Relaxed surfaces of Hg4CdS5 (I-4m2)

Miller indices refer to the conventional cell with roughly a = 4.2 Å, c = 29.4 Å. A slab's termination, or an adsorbate's site, needn't be the most stable one. Unless it was free, the lattice is the bulk crystal's, which may come from another functional.

A (116) slab (5 Cd, 20 Hg and 25 S atoms), relaxed in r2SCAN+rVV10 with the first 22 atoms held:
50
Lattice="5.89 0 0 0 17.145 0 0 0 28.5202" pbc="T T F"
S 4.417 4.02 11.736
Cd 2.945 12.592 11.736
Hg 0 1.996 12.238
S 1.472 10.599 12.256
S 4.417 17.118 12.739
Hg 2.945 8.572 12.755
Hg 0 15.095 13.241
S 1.472 6.549 13.257
S 4.417 13.069 13.741
Hg 2.945 4.526 13.759
S 1.472 2.502 14.26
Cd 0 11.075 14.26
Hg 2.945 0.479 14.762
S 4.417 9.081 14.779
Hg 0 7.055 15.279
S 1.472 15.601 15.263
S 4.417 5.031 15.781
Hg 2.945 13.577 15.765
Hg 0 3.008 16.282
S 1.472 11.551 16.265
S 4.417 0.985 16.784
Cd 2.945 9.557 16.784
S 4.19 2.921 7.63
Hg 5.801 4.463 8.295
S 4.272 15.99 8.527
Hg 5.401 1.002 8.741
S 1.55 5.832 9.212
S 4.259 12.08 9.63
Cd 5.493 14.194 9.718
Hg 2.819 3.729 9.791
S 1.479 1.526 10.196
S 4.198 8.032 10.592
Hg 3.006 16.636 10.631
Hg 5.399 10.177 10.718
S 1.504 14.628 11.237
Hg 5.817 6.29 11.279
Hg 5.817 15.859 17.241
S 1.504 7.522 17.283
Hg 5.399 11.973 17.802
Hg 3.006 5.514 17.889
S 4.198 14.117 17.928
S 1.479 3.478 18.324
Hg 2.819 1.275 18.729
Cd 5.493 7.956 18.803
S 4.259 10.069 18.89
S 1.55 16.318 19.308
Hg 5.401 4.002 19.779
S 4.272 6.16 19.993
Hg 5.801 0.541 20.225
S 4.19 2.084 20.89

A (100) slab (5 Cd, 20 Hg and 25 S atoms), relaxed in r2SCAN+rVV10:
50
Lattice="4.1648 0 0 0 29.3868 0 0 0 22.7097" pbc="T T F"
S 2.082 1.444 6.983
S 2.082 7.303 7.007
S 2.082 19.087 7.003
S 2.082 24.993 7.007
S 2.082 13.255 7.068
Cd 0 0.304 7.639
Hg 0 6.15 7.689
Hg 0 12.099 7.715
Hg 0 17.936 7.686
Hg 0 23.841 7.689
Hg 2.082 2.756 9.134
Hg 2.082 8.656 9.138
Hg 2.082 20.443 9.133
Hg 2.082 26.339 9.147
Cd 2.082 14.586 9.214
S 0 4.255 9.311
S 0 10.156 9.292
S 0 16.042 9.313
S 0 21.94 9.303
S 0 27.837 9.292
S 2.082 1.383 11.355
Hg 0 5.802 11.355
S 2.082 7.291 11.355
Hg 0 11.66 11.355
S 2.082 13.174 11.355
Hg 0 17.599 11.355
S 2.082 19.084 11.355
Hg 0 23.479 11.355
S 2.082 24.965 11.355
Cd 0 29.315 11.355
S 0 4.255 13.399
S 0 10.156 13.418
S 0 16.042 13.397
S 0 21.94 13.406
S 0 27.837 13.418
Cd 2.082 14.586 13.496
Hg 2.082 2.756 13.575
Hg 2.082 8.656 13.571
Hg 2.082 20.443 13.577
Hg 2.082 26.339 13.562
Hg 0 6.15 15.021
Hg 0 12.099 14.995
Hg 0 17.936 15.024
Hg 0 23.841 15.021
Cd 0 0.304 15.071
S 2.082 13.255 15.641
S 2.082 1.444 15.727
S 2.082 7.303 15.703
S 2.082 19.087 15.706
S 2.082 24.993 15.702

A (001) slab (2 Cd, 8 Hg and 10 S atoms), relaxed in r2SCAN+rVV10 with the first 10 atoms held:
20
Lattice="5.89 0 0 0 5.89 0 0 0 29.0734" pbc="T T F"
S 4.417 1.472 11.617
S 1.472 4.417 11.617
Hg 0 0 13.092
Hg 2.945 2.945 13.092
S 1.472 1.472 14.571
S 4.417 4.417 14.571
Cd 2.945 0 16.012
Cd 0 2.945 16.012
S 4.417 1.472 17.454
S 1.472 4.417 17.454
Hg 0 0 8.407
S 1.643 1.643 8.577
S 4.247 4.247 8.577
Hg 2.945 0 10.119
Hg 0 2.945 10.119
Hg 0 0 18.96
Hg 2.945 2.945 18.96
S 1.642 1.303 20.503
S 4.248 4.587 20.503
Hg 0 2.945 20.685

A (1 1 10) slab (5 Cd, 20 Hg and 25 S atoms), relaxed in r2SCAN+rVV10:
50
Lattice="5.89 0 0 0 20.8019 0 0 0 22.7407" pbc="T T F"
S 4.447 2.077 7.004
S 4.429 6.236 7.023
S 4.466 10.422 7.027
S 4.433 14.551 7.033
S 4.362 18.759 7.085
Cd 5.596 0 7.692
Hg 5.601 4.161 7.697
Hg 5.581 8.315 7.702
Hg 5.624 12.5 7.745
Hg 5.52 16.679 7.692
Hg 3.117 2.071 9.135
Hg 3.059 10.401 9.109
Hg 3.098 6.23 9.174
Hg 3.102 14.58 9.172
Cd 3.022 18.711 9.231
S 1.585 0.001 9.3
S 1.602 4.146 9.319
S 1.594 8.313 9.32
S 1.559 16.637 9.307
S 1.604 12.492 9.374
Hg 0.02 0.006 11.337
S 4.431 2.073 11.38
Hg 0.058 4.122 11.364
S 4.483 6.232 11.37
Hg 0.058 8.341 11.377
S 4.431 10.39 11.36
Hg 0.02 12.457 11.404
S 4.469 14.582 11.39
Cd 0.092 16.633 11.37
S 4.469 18.684 11.351
S 1.594 4.151 13.42
S 1.602 8.317 13.422
S 1.585 12.463 13.441
S 1.559 16.629 13.433
S 1.604 20.773 13.367
Cd 3.022 14.554 13.51
Hg 3.059 2.063 13.632
Hg 3.098 6.233 13.567
Hg 3.117 10.392 13.606
Hg 3.102 18.685 13.569
Hg 5.581 4.149 15.038
Hg 5.601 8.302 15.043
Cd 5.596 12.463 15.049
Hg 5.52 16.586 15.048
Hg 5.624 20.765 14.995
S 4.466 2.041 15.714
S 4.429 6.227 15.717
S 4.447 10.386 15.737
S 4.362 14.506 15.655
S 4.433 18.714 15.708

A (118) slab (10 Cd, 40 Hg and 50 S atoms), relaxed in r2SCAN+rVV10 with the first 38 atoms held:
100
Lattice="11.7799 0 0 2.945 18.8325 0 0 0 25.8686" pbc="T T F"
S 4.417 11.261 10.884
S 10.307 11.261 10.884
Hg 5.89 9.186 11.108
Hg 11.78 9.186 11.108
S 4.417 7.113 11.334
S 10.307 7.113 11.334
Hg 5.89 5.041 11.56
Hg 11.78 5.041 11.56
S 4.417 2.969 11.785
S 10.307 2.969 11.785
Hg 5.89 0.896 12.011
Hg 11.78 0.896 12.011
S 7.362 17.657 12.237
S 13.252 17.657 12.237
Hg 2.945 15.584 12.463
Hg 8.835 15.584 12.463
S 7.362 13.509 12.687
S 13.252 13.509 12.687
Cd 2.945 11.464 12.934
Cd 8.835 11.464 12.934
S 1.472 9.419 13.182
S 7.362 9.419 13.182
Hg 2.945 7.344 13.405
Hg 8.835 7.344 13.405
S 1.472 5.271 13.631
S 7.362 5.271 13.631
Hg 2.945 3.199 13.857
Hg 8.835 3.199 13.857
S 1.472 1.127 14.083
S 7.362 1.127 14.083
Hg 5.89 17.887 14.309
Hg 11.78 17.887 14.309
S 4.417 15.815 14.535
S 10.307 15.815 14.535
Hg 5.89 13.742 14.761
Hg 11.78 13.742 14.761
S 4.417 11.667 14.985
S 10.307 11.667 14.985
S 10.96 6.903 7.323
S 10.048 2.337 7.469
S 4.35 2.39 7.504
Hg 10.73 4.606 7.538
S 7.217 17.119 7.881
S 13.182 17.29 7.889
Hg 5.52 0.287 8.434
Hg 5.96 3.832 8.352
S 7.197 13.145 8.43
S 13.09 13.175 8.425
Hg 11.497 0.528 8.461
Hg 9.169 7.62 8.699
Cd 8.467 15.201 8.84
Cd 2.527 15.278 8.777
S 7.217 9.001 8.926
S 13.121 9.059 8.907
Hg 2.478 11.197 9.293
Hg 8.352 11.173 9.301
S 1.39 4.807 9.412
S 7.542 5.068 9.539
Hg 2.954 2.926 9.65
Hg 8.911 2.861 9.698
Hg 2.416 7.039 9.722
S 1.596 0.713 10.01
S 7.406 0.729 9.963
Hg 11.899 17.482 10.047
Hg 5.966 17.385 10.086
S 4.42 15.374 10.371
S 10.358 15.425 10.407
Cd 5.887 13.31 10.591
Cd 11.783 13.313 10.588
Cd 5.908 9.64 15.288
Cd 11.764 9.595 15.271
S 10.338 7.499 15.492
S 4.441 7.56 15.466
Hg 5.967 5.526 15.783
Hg 11.904 5.471 15.827
S 4.533 3.38 15.868
S 10.36 3.378 15.894
Hg 8.307 15.918 16.141
Hg 5.905 1.178 16.222
Hg 11.845 1.231 16.161
S 13.428 17.854 16.334
S 7.271 18.141 16.459
Hg 2.457 11.693 16.573
Hg 8.377 11.786 16.571
S 13.118 13.882 16.939
S 7.222 13.904 16.964
Cd 2.546 7.639 17.063
Cd 8.452 7.737 17.061
Hg 3.278 15.273 17.18
Hg 2.652 3.546 17.416
Hg 8.479 3.822 17.422
S 13.078 9.724 17.437
S 7.209 9.809 17.448
Hg 8.908 0.268 17.517
S 1.42 5.641 17.978
S 7.204 5.802 17.991
Hg 4.815 18.319 18.332
S 7.305 1.718 18.362
S 1.188 1.755 18.402
S 5.061 16.025 18.547

A (118) slab (10 Cd, 40 Hg and 50 S atoms), relaxed in r2SCAN+rVV10 with the first 38 atoms held:
100
Lattice="11.7799 0 0 2.945 18.8325 0 0 0 25.8686" pbc="T T F"
S 7.362 13.509 10.841
S 13.252 13.509 10.841
Cd 2.945 11.464 11.088
Cd 8.835 11.464 11.088
S 1.472 9.419 11.336
S 7.362 9.419 11.336
Hg 2.945 7.344 11.56
Hg 8.835 7.344 11.56
S 1.472 5.271 11.785
S 7.362 5.271 11.785
Hg 2.945 3.199 12.012
Hg 8.835 3.199 12.012
S 1.472 1.127 12.237
S 7.362 1.127 12.237
Hg 5.89 17.887 12.463
Hg 11.78 17.887 12.463
S 4.417 15.815 12.689
S 10.307 15.815 12.689
Hg 5.89 13.742 12.915
Hg 11.78 13.742 12.915
S 4.417 11.667 13.139
S 10.307 11.667 13.139
Cd 5.89 9.622 13.386
Cd 11.78 9.622 13.386
S 4.417 7.576 13.634
S 10.307 7.576 13.634
Hg 5.89 5.501 13.857
Hg 11.78 5.501 13.857
S 4.417 3.429 14.083
S 10.307 3.429 14.083
Hg 5.89 1.357 14.309
Hg 11.78 1.357 14.309
S 7.362 18.117 14.535
S 13.252 18.117 14.535
Hg 2.945 16.045 14.761
Hg 8.835 16.045 14.761
S 7.362 13.973 14.987
S 13.252 13.973 14.987
S 2.072 9.173 7.293
S 1.189 4.605 7.477
S 7.268 4.694 7.505
Hg 1.845 6.881 7.522
S 7.23 0.529 7.906
S 1.403 0.772 7.9
S 4.297 15.404 8.339
Hg 8.4 2.586 8.41
Hg 8.89 6.122 8.353
S 10.187 15.404 8.351
Hg 2.676 2.845 8.482
Hg 12.079 9.905 8.688
Hg 5.432 17.562 8.749
S 10.141 11.31 8.924
S 4.275 11.353 8.919
Hg 11.47 17.443 8.889
Cd 5.486 13.45 9.243
Cd 11.339 13.437 9.255
S 4.319 7.104 9.396
S 10.48 7.349 9.536
Hg 11.833 5.131 9.714
Hg 5.871 5.224 9.673
Hg 5.358 9.327 9.716
S 10.313 3.017 9.945
Hg 11.876 0.961 10.05
S 4.557 2.987 10.023
Hg 5.95 0.788 10.09
S 7.347 17.627 10.373
S 13.351 17.698 10.446
Hg 3.032 15.537 10.525
Hg 8.891 15.564 10.523
Hg 2.989 11.911 15.29
Hg 8.913 11.948 15.311
S 13.277 9.801 15.435
S 7.377 9.853 15.414
Cd 2.958 7.744 15.741
Cd 8.836 7.81 15.725
S 1.467 5.679 15.938
S 7.443 5.682 15.9
Hg 2.99 3.557 16.145
Hg 11.26 18.208 16.137
Hg 8.802 3.47 16.163
S 1.657 1.324 16.327
S 7.258 1.589 16.474
Hg 5.421 13.997 16.579
Hg 11.339 14.091 16.581
S 4.277 16.177 16.939
Hg 5.46 9.892 17.013
Hg 11.38 9.998 17.011
S 10.166 16.199 16.967
Hg 6.221 17.562 17.174
Cd 5.535 5.827 17.437
Hg 11.838 2.534 17.513
Cd 11.319 6.006 17.477
S 4.281 12.029 17.475
S 10.19 12.109 17.489
S 4.294 7.909 17.881
S 10.106 8.065 17.901
Hg 4.79 1.76 18.341
S 10.207 3.945 18.374
S 4.112 4.026 18.403
S 8.002 18.303 18.551

A (001) slab (2 Cd, 8 Hg and 10 S atoms), relaxed in r2SCAN+rVV10 with the first 10 atoms held:
20
Lattice="5.89 0 0 0 5.89 0 0 0 29.0734" pbc="T T F"
S 4.417 1.472 11.617
S 1.472 4.417 11.617
Hg 0 0 13.092
Hg 2.945 2.945 13.092
S 1.472 1.472 14.568
S 4.417 4.417 14.568
Hg 2.945 0 16.043
Hg 0 2.945 16.043
S 4.417 1.472 17.522
S 1.472 4.417 17.522
Hg 0 0 8.397
S 1.642 1.642 8.573
S 4.248 4.248 8.573
Hg 2.945 0 10.116
Hg 0 2.945 10.117
Cd 0 0 18.984
Cd 2.945 2.945 18.983
S 1.641 1.304 20.487
S 4.249 4.586 20.487
Hg 0 2.945 20.673

A (101) slab (3 Cd, 12 Hg and 15 S atoms), relaxed in r2SCAN+rVV10 with the first 10 atoms held:
30
Lattice="4.1648 0 0 -2.0824 14.8402 0 0 0 26.1297" pbc="T T F"
Hg 0 11.072 11.314
S 2.082 12.537 11.521
Hg 2.082 2.015 12.133
S 0 3.476 12.34
Hg 2.082 7.859 12.961
S 0 9.319 13.168
Cd 2.082 13.671 13.785
S 2.082 0.258 13.987
Hg 0 4.644 14.609
S 2.082 6.105 14.816
S 2.082 13.29 7.273
Hg 0 12.109 7.719
S 0 4.162 7.945
Hg 2.082 2.913 8.449
S 0 9.877 8.91
Hg 2.082 8.571 9.426
Cd 2.082 14.258 9.648
S 2.082 0.84 9.832
Hg 0 5.005 10.33
S 2.082 6.533 10.706
S 2.082 11.828 15.498
Hg 0 10.286 15.659
S 0 2.759 16.331
Hg 2.082 1.293 16.474
Hg 2.082 7.341 17.266
Cd 2.082 13.388 17.428
S 0 8.725 17.506
Hg 0 4.477 18.19
S 0 14.412 18.276
S 2.082 5.45 19.006
